Relaxed structures: Im-3m Cs(100) on Im-3m Li(100)

4 cells of Cs(100) on 13 of Li(100), with [010] along [02-3]; the film is strained by +1.7% and +1.7% in the plane and −0.9% along its normal. The learned potential PET-MAD placed the film on the substrate, for up to three pairs of terminations. DFT then relaxed up to 6 Å on each side of the interface, with the rest of the substrate held and the rest of the film rigid, and the same atoms of each slab alone.

The interface (Cs16Li91), relaxed in r2SCAN+rVV10:
107
Lattice="-10.4216 -6.9478 0 6.9478 -10.4216 0 0 0 35.84" pbc="T T F"
Li -3.473 -17.356 6.802
Li -3.473 -13.882 6.802
Li 0.001 -13.882 6.802
Li -6.947 -10.408 6.802
Li -3.473 -10.408 6.802
Li 0.001 -10.408 6.802
Li 3.475 -10.408 6.802
Li -6.947 -6.934 6.802
Li -3.473 -6.934 6.802
Li 0.001 -6.934 6.802
Li 3.475 -6.934 6.802
Li -3.473 -3.46 6.802
Li 0.001 -3.46 6.802
Li -1.736 -15.621 8.652
Li -5.209 -12.147 8.652
Li -1.736 -12.147 8.652
Li 1.738 -12.147 8.652
Li -8.683 -8.673 8.652
Li -5.21 -8.673 8.652
Li -1.736 -8.673 8.652
Li 1.738 -8.673 8.652
Li 5.212 -8.673 8.652
Li -5.21 -5.199 8.652
Li -1.736 -5.199 8.652
Li 1.738 -5.199 8.652
Li -1.736 -1.726 8.652
Li -3.474 -17.365 10.329
Li -3.474 -13.891 10.329
Li 0 -13.891 10.329
Li -6.948 -10.417 10.329
Li -3.474 -10.417 10.329
Li 0 -10.417 10.329
Li 3.474 -10.417 10.329
Li -6.948 -6.944 10.329
Li -3.474 -6.944 10.329
Li 0 -6.944 10.329
Li 3.474 -6.944 10.329
Li -3.474 -3.47 10.329
Li 0 -3.47 10.329
Li -1.737 -15.633 12.015
Li -5.211 -12.159 12.015
Li -1.737 -12.159 12.015
Li 1.737 -12.159 12.015
Li -8.685 -8.685 12.015
Li -5.211 -8.685 12.015
Li -1.737 -8.685 12.015
Li 1.737 -8.685 12.015
Li 5.211 -8.685 12.015
Li -5.211 -5.211 12.015
Li -1.737 -5.211 12.015
Li 1.737 -5.211 12.015
Li -1.737 -1.737 12.015
Li -3.475 -13.892 13.66
Li 0.017 -13.904 13.718
Li 3.446 -10.479 13.726
Li 3.459 -6.965 13.735
Li -6.904 -6.918 13.698
Li -0.03 -6.95 13.739
Li -3.465 -3.462 13.749
Li 0.026 -3.513 13.726
Li 0.004 -0.027 13.704
Li -6.952 -10.442 13.755
Li -3.459 -10.395 13.763
Li -0.037 -10.42 13.756
Li -3.473 -6.919 13.767
Li -1.744 -15.633 15.316
Li 5.223 -8.735 15.299
Li -5.171 -12.196 15.382
Li -1.755 -12.232 15.428
Li 1.721 -8.728 15.444
Li -8.656 -8.642 15.377
Li 1.714 -5.286 15.431
Li -1.676 -1.794 15.409
Li 1.67 -12.185 15.471
Li -5.254 -8.647 15.451
Li -1.75 -8.624 15.465
Li -5.171 -5.148 15.473
Li -1.729 -5.17 15.554
Li -3.498 -14.077 16.986
Li 3.602 -10.467 17.027
Li -7.046 -6.821 17.035
Li -6.952 -10.575 17.177
Li -0.163 -10.491 17.23
Li -3.519 -10.374 17.171
Li 0.19 -3.343 17.165
Li 0.071 -7.024 17.28
Li 3.588 -6.992 17.252
Li -0.043 -13.966 17.441
Li 6.917 -10.392 17.424
Li -3.521 -6.943 17.372
Li -3.538 -3.331 17.395
Cs -3.314 -12.801 20.323
Cs 2.133 -9.594 20.318
Cs -6.592 -8.261 20.336
Cs -1.081 -4.722 20.421
Cs 1.263 -14.094 22.38
Cs 6.477 -10.546 22.714
Cs -2.195 -8.844 23.188
Cs 3.007 -5.401 23.302
Cs -3.072 -13.203 26.136
Cs 2.138 -9.729 26.136
Cs -6.546 -7.992 26.136
Cs -1.335 -4.518 26.136
Cs 1.27 -14.068 29.188
Cs 6.481 -10.594 29.188
Cs -2.204 -8.857 29.188
Cs 3.007 -5.383 29.188

The strained slab of Im-3m Cs(100) alone (Cs16), relaxed in r2SCAN+rVV10:
16
Lattice="-10.4216 -6.9478 0 6.9478 -10.4216 0 0 0 22.4" pbc="T T F"
Cs -3.022 -13.224 6.575
Cs 2.211 -9.743 6.585
Cs -6.484 -8.009 6.579
Cs -1.277 -4.548 6.597
Cs 1.291 -14.099 9.666
Cs 6.482 -10.611 9.714
Cs -2.206 -8.894 9.67
Cs 2.999 -5.406 9.7
Cs -3.078 -13.199 12.774
Cs 2.132 -9.725 12.774
Cs -6.552 -7.988 12.774
Cs -1.342 -4.514 12.774
Cs 1.264 -14.063 15.825
Cs 6.475 -10.589 15.825
Cs -2.21 -8.852 15.825
Cs 3.001 -5.378 15.825
